Relaxed crystal structures

CuPdTe4 (P2/m), relaxed in r2SCAN:
{"group": "P2/m", "cell": {"a": 5.159, "b": 4.024, "c": 7.111, "beta": 92.43}, "sites": [["Cu", "1a", 0, 0, 0], ["Pd", "1f", 0, 0.5, 0.5], ["Te", "2m", 0.2653, 0, 0.6951], ["Te", "2n", 0.2713, 0.5, 0.192]]}

La4PdCu3 (Pmm2), relaxed in r2SCAN:
{"group": "Pmm2", "cell": {"a": 3.984, "b": 4.619, "c": 10.99}, "sites": [["La", "1a", 0, 0, 0], ["La", "1b", 0, 0.5, 0.2762], ["La", "1c", 0.5, 0, 0.5], ["La", "1d", 0.5, 0.5, 0.7748], ["Pd", "1a", 0, 0, 0.7116], ["Cu", "1b", 0, 0.5, 0.5676], ["Cu", "1c", 0.5, 0, 0.2], ["Cu", "1d", 0.5, 0.5, 0.072]]}

La4PdCu3 (Pm), relaxed in r2SCAN:
{"group": "Pm", "cell": {"a": 7.617, "b": 4.642, "c": 5.654, "beta": 88.36}, "sites": [["La", "1a", 0.178, 0, 0.135], ["La", "1a", 0.6814, 0, 0.4148], ["La", "1b", 0.8207, 0.5, 0.9091], ["La", "1b", 0.3211, 0.5, 0.6263], ["Pd", "1a", 0.0382, 0, 0.6434], ["Cu", "1a", 0.5349, 0, 0.9198], ["Cu", "1b", 0.9642, 0.5, 0.4039], ["Cu", "1b", 0.4635, 0.5, 0.1219]]}

La4PdCu3 (Pmm2), relaxed in PBEsol:
{"group": "Pmm2", "cell": {"a": 3.938, "b": 4.499, "c": 10.842}, "sites": [["La", "1a", 0, 0, 0], ["La", "1b", 0, 0.5, 0.2812], ["La", "1c", 0.5, 0, 0.4979], ["La", "1d", 0.5, 0.5, 0.7791], ["Pd", "1a", 0, 0, 0.711], ["Cu", "1b", 0, 0.5, 0.5697], ["Cu", "1c", 0.5, 0, 0.2021], ["Cu", "1d", 0.5, 0.5, 0.076]]}

La4PdCu3 (Pm), relaxed in LDA:
{"group": "Pm", "cell": {"a": 7.342, "b": 4.446, "c": 5.626, "beta": 88.54}, "sites": [["La", "1a", 0.178, 0, 0.135], ["La", "1a", 0.6784, 0, 0.4076], ["La", "1b", 0.82, 0.5, 0.903], ["La", "1b", 0.323, 0.5, 0.6249], ["Pd", "1a", 0.0388, 0, 0.6415], ["Cu", "1a", 0.5353, 0, 0.9128], ["Cu", "1b", 0.9616, 0.5, 0.3985], ["Cu", "1b", 0.4619, 0.5, 0.1204]]}

Pd6CuSb (C2/m), relaxed in r2SCAN:
{"group": "C2/m", "cell": {"a": 8.469, "b": 4.088, "c": 7.935, "beta": 117.98}, "sites": [["Pd", "4i", 0.2419, 0, 0.8758], ["Pd", "4i", 0.251, 0, 0.3707], ["Pd", "4i", 0.4971, 0, 0.764], ["Cu", "2a", 0, 0, 0], ["Sb", "2c", 0, 0, 0.5]]}

Pd6CuSb (Fm-3m), relaxed in r2SCAN:
{"group": "Fm-3m", "cell": {"a": 7.866}, "sites": [["Cu", "4a", 0, 0, 0], ["Sb", "4b", 0.5, 0.5, 0.5], ["Pd", "24d", 0, 0.25, 0.25]]}

Pd2Cu13 (P-1), relaxed in r2SCAN:
{"group": "P-1", "cell": {"a": 5.704, "b": 5.77, "c": 6.292, "alpha": 68.3, "beta": 68.92, "gamma": 84.28}, "sites": [["Pd", "2i", 0.1392, 0.4666, 0.7917], ["Cu", "1a", 0, 0, 0], ["Cu", "2i", 0.0689, 0.7422, 0.3967], ["Cu", "2i", 0.2025, 0.1944, 0.2023], ["Cu", "2i", 0.2687, 0.9395, 0.5997], ["Cu", "2i", 0.3398, 0.6715, 0.0002], ["Cu", "2i", 0.3956, 0.3962, 0.3947], ["Cu", "2i", 0.4722, 0.1298, 0.7972]]}

PdCu5Ga2 (Pbam), relaxed in r2SCAN:
{"group": "Pbam", "cell": {"a": 5.225, "b": 10.456, "c": 3.69}, "sites": [["Pd", "2a", 0, 0, 0], ["Cu", "2c", 0, 0.5, 0], ["Cu", "4g", 0.0094, 0.2558, 0], ["Cu", "4h", 0.2383, 0.6315, 0.5], ["Ga", "4h", 0.2443, 0.8755, 0.5]]}

PdCu5Ga2 (P-4m2), relaxed in r2SCAN:
{"group": "P-4m2", "cell": {"a": 3.752, "c": 7.16}, "sites": [["Pd", "1a", 0, 0, 0], ["Cu", "1b", 0.5, 0.5, 0], ["Cu", "1c", 0.5, 0.5, 0.5], ["Cu", "1d", 0, 0, 0.5], ["Ga", "2g", 0, 0.5, 0.2533], ["Cu", "2g", 0, 0.5, 0.7399]]}

La2Pd5Cu5 (Cmmm), relaxed in r2SCAN:
{"group": "Cmmm", "cell": {"a": 5.477, "b": 9.109, "c": 8.142}, "sites": [["La", "4k", 0, 0, 0.2553], ["Cu", "8n", 0, 0.34, 0.2466], ["Cu", "2b", 0.5, 0, 0], ["Pd", "4e", 0.25, 0.25, 0], ["Pd", "2c", 0.5, 0, 0.5], ["Pd", "4f", 0.25, 0.25, 0.5]]}
